Relaxed structures: In0.25Ga0.75As0.125Sb0.875/AlAs0.375Sb0.625 on GaSb(001)

Each layer is strained to the substrate's lattice, and an alloy is one quasirandom cell.

A superlattice of the two layers (Al24As14Ga18In6Sb34), relaxed in r2SCAN:
96
Lattice="8.6394 0 0 0 8.6394 0 0 0 36.1404" pbc="T T T"
In 0.04 4.241 0.733
Ga 4.289 4.282 0.709
Ga 4.298 0.039 0.774
In 0.024 0.077 0.761
Sb 6.393 4.296 2.316
Sb 2.233 0.035 2.433
Sb 6.41 0.025 2.408
Sb 2.258 4.287 2.388
Ga 6.52 2.209 3.943
Ga 6.439 6.434 3.871
Ga 2.204 6.462 3.873
Ga 2.128 2.183 3.985
As 8.635 2.268 5.329
Sb 0.011 6.373 5.348
Sb 4.336 2.174 5.469
Sb 4.31 6.449 5.469
Ga 4.338 0.003 6.942
In 8.613 0.102 6.862
Ga 0.063 4.211 6.926
Ga 4.238 4.293 7.024
As 2.153 4.21 8.386
Sb 2.243 0.092 8.483
Sb 6.467 4.302 8.478
Sb 6.388 0.003 8.566
Ga 2.222 2.277 9.967
In 2.204 6.351 9.967
Ga 6.424 2.182 10.058
Ga 6.412 6.448 10.051
Sb 0.021 2.189 11.437
Sb 8.554 6.46 11.525
Sb 4.311 2.21 11.659
Sb 4.383 6.446 11.766
In 8.635 0.027 13.18
Ga 4.326 0.052 13.244
In 8.602 4.299 13.233
Ga 4.358 4.282 13.32
Sb 2.22 0.026 14.838
Sb 6.425 0.042 14.892
Sb 2.215 4.309 14.855
Sb 6.429 4.288 14.964
Ga 2.192 6.491 16.331
Ga 2.09 2.165 16.406
Ga 6.455 6.503 16.42
Ga 6.566 2.145 16.525
As 0.064 2.156 17.906
Sb 4.274 2.156 17.914
Sb 0.05 6.49 17.881
Sb 4.276 6.489 17.947
Al 0.126 4.224 19.349
Al 0.13 0.103 19.362
Al 4.191 0.03 19.469
Al 4.196 4.295 19.455
Sb 6.497 0.037 20.82
Sb 6.498 4.288 20.814
As 2.141 0.034 20.874
As 2.142 4.29 20.861
Al 2.209 6.479 22.174
Al 2.163 2.164 22.258
Al 6.403 6.481 22.301
Al 6.481 2.163 22.396
As 4.292 2.162 23.646
As 4.28 6.48 23.616
As 0.03 2.162 23.657
Sb 0.019 6.48 23.723
Al 4.305 0.003 24.976
Al 4.305 4.32 24.976
Al 0.011 0.141 25.112
Al 0.011 4.182 25.113
Sb 2.2 0.041 26.597
Sb 6.439 0.04 26.606
Sb 2.2 4.279 26.596
Sb 6.439 4.281 26.606
Al 2.162 6.479 28.073
Al 6.485 6.479 28.129
Al 2.279 2.161 28.194
Al 6.351 2.161 28.241
Sb 4.29 6.478 29.645
Sb 0.031 2.162 29.67
As 4.281 2.162 29.654
Sb 0.041 6.476 29.675
Al 4.218 0.116 31.079
Al 4.217 4.203 31.086
Al 0.129 0.004 31.234
Al 0.129 4.315 31.245
As 2.24 0.032 32.594
Sb 6.429 0.03 32.578
As 2.241 4.287 32.609
Sb 6.427 4.288 32.59
Al 2.333 6.487 33.906
Al 2.215 2.15 33.996
Al 6.29 6.484 34.068
Al 6.454 2.153 34.159
As 0.051 2.151 35.285
Sb 0.033 6.487 35.252
As 4.294 2.146 35.473
As 4.269 6.491 35.52
